Relaxed surfaces of GaGeRu2 (Fm-3m)

Miller indices refer to the conventional cell with roughly a = 6.0 Å. A slab's termination, or an adsorbate's site, needn't be the most stable one. Unless it was free, the lattice is the bulk crystal's, which may come from another functional.

A (110) slab (4 Ga, 4 Ge and 8 Ru atoms), relaxed in RPBE:
16
Lattice="4.3072 0 0 0 6.0913 0 0 0 20.8808" pbc="T T F"
Ga 0 0 7.024
Ge 0 3.046 7.202
Ru 2.154 1.522 7.298
Ru 2.154 4.57 7.298
Ge 2.154 0 9.33
Ga 2.154 3.046 9.345
Ru 0 1.534 9.439
Ru 0 4.558 9.439
Ru 2.154 1.512 11.442
Ru 2.154 4.579 11.442
Ga 0 0 11.536
Ge 0 3.046 11.551
Ru 0 1.524 13.583
Ru 0 4.567 13.583
Ge 2.154 0 13.679
Ga 2.154 3.046 13.857

A (110) slab with H added as an adsorbate (8 Ga, 8 Ge, 1 H and 16 Ru atoms), relaxed in RPBE with the first 16 atoms held:
33
Lattice="4.3072 6.0913 0 -4.3072 6.0913 0 0 0 20.8808" pbc="T T F"
Ga 0 0 5.774
Ga 0 6.091 5.774
Ge 0 3.046 5.952
Ru -2.154 4.57 6.048
Ru 2.154 4.57 6.048
Ru -2.154 7.613 6.048
Ru 2.154 7.613 6.048
Ge 0 9.137 5.952
Ga -2.154 3.046 8.095
Ga 2.154 3.046 8.095
Ge -2.154 6.091 8.08
Ge 2.154 6.091 8.08
Ru 0 1.534 8.189
Ru 0 4.558 8.189
Ru 0 7.625 8.189
Ru 0 10.649 8.189
Ru -2.133 4.584 10.206
Ru 2.133 4.584 10.206
Ru -2.153 7.608 10.19
Ru 2.153 7.608 10.19
Ge 0 3.022 10.307
Ga 0 6.104 10.281
Ge 0 9.133 10.303
Ga 0 12.174 10.284
Ru 0 1.489 12.333
Ru 0 7.61 12.334
Ru 0 10.64 12.319
Ru 0 4.549 12.389
Ge -2.146 6.08 12.448
Ge 2.146 6.08 12.448
Ga -2.143 3.047 12.629
Ga 2.143 3.047 12.629
H 0 4.437 14.015

A (110) slab with H added as an adsorbate (8 Ga, 8 Ge, 1 H and 16 Ru atoms), relaxed in RPBE with the first 16 atoms held:
33
Lattice="4.3072 6.0913 0 -4.3072 6.0913 0 0 0 20.8808" pbc="T T F"
Ga 0 0 5.774
Ga 0 6.091 5.774
Ge 0 3.046 5.952
Ru -2.154 4.57 6.048
Ru 2.154 4.57 6.048
Ru -2.154 7.613 6.048
Ru 2.154 7.613 6.048
Ge 0 9.137 5.952
Ga -2.154 3.046 8.095
Ga 2.154 3.046 8.095
Ge -2.154 6.091 8.08
Ge 2.154 6.091 8.08
Ru 0 1.534 8.189
Ru 0 4.558 8.189
Ru 0 7.625 8.189
Ru 0 10.649 8.189
Ru -2.147 4.584 10.202
Ru 2.147 4.585 10.201
Ru -2.16 7.597 10.201
Ru 2.16 7.598 10.202
Ga 0 0.011 10.279
Ge 0 3.046 10.303
Ga 0 6.081 10.279
Ge -0.001 9.137 10.299
Ru -0.001 7.558 12.322
Ru -0.001 10.716 12.322
Ru 0.001 1.585 12.382
Ru 0.001 4.506 12.382
Ge -2.154 6.091 12.485
Ge 2.153 6.092 12.485
Ga -2.082 9.137 12.549
Ga 2.081 9.137 12.546
H -0.024 3.046 13.487

A (110) slab with CH3 added as an adsorbate (1 C, 8 Ga, 8 Ge, 3 H and 16 Ru atoms), relaxed in RPBE with the first 16 atoms held:
36
Lattice="4.3072 6.0913 0 -4.3072 6.0913 0 0 0 20.8808" pbc="T T F"
Ga 0 0 5.774
Ga 0 6.091 5.774
Ge 0 3.046 5.952
Ru -2.154 4.57 6.048
Ru 2.154 4.57 6.048
Ru -2.154 7.613 6.048
Ru 2.154 7.613 6.048
Ge 0 9.137 5.952
Ga -2.154 3.046 8.095
Ga 2.154 3.046 8.095
Ge -2.154 6.091 8.08
Ge 2.154 6.091 8.08
Ru 0 1.534 8.189
Ru 0 4.558 8.189
Ru 0 7.625 8.189
Ru 0 10.649 8.189
Ru -2.123 4.572 10.212
Ru 2.122 4.572 10.211
Ru -2.152 7.601 10.186
Ru 2.152 7.602 10.186
Ge 0 3.037 10.327
Ga 0 6.083 10.301
Ge -0.001 9.131 10.293
Ga -0.001 12.172 10.277
Ru 0.002 1.491 12.325
Ru 0.002 7.614 12.325
Ru -0.001 10.641 12.308
Ge -2.158 6.089 12.42
Ge 2.159 6.088 12.42
Ru -0.003 4.563 12.476
Ga -2.155 9.129 12.59
Ga 2.155 9.127 12.59
C -0.034 4.512 14.67
H 0.135 3.494 15.043
H -1.003 4.867 15.044
H 0.753 5.172 15.056
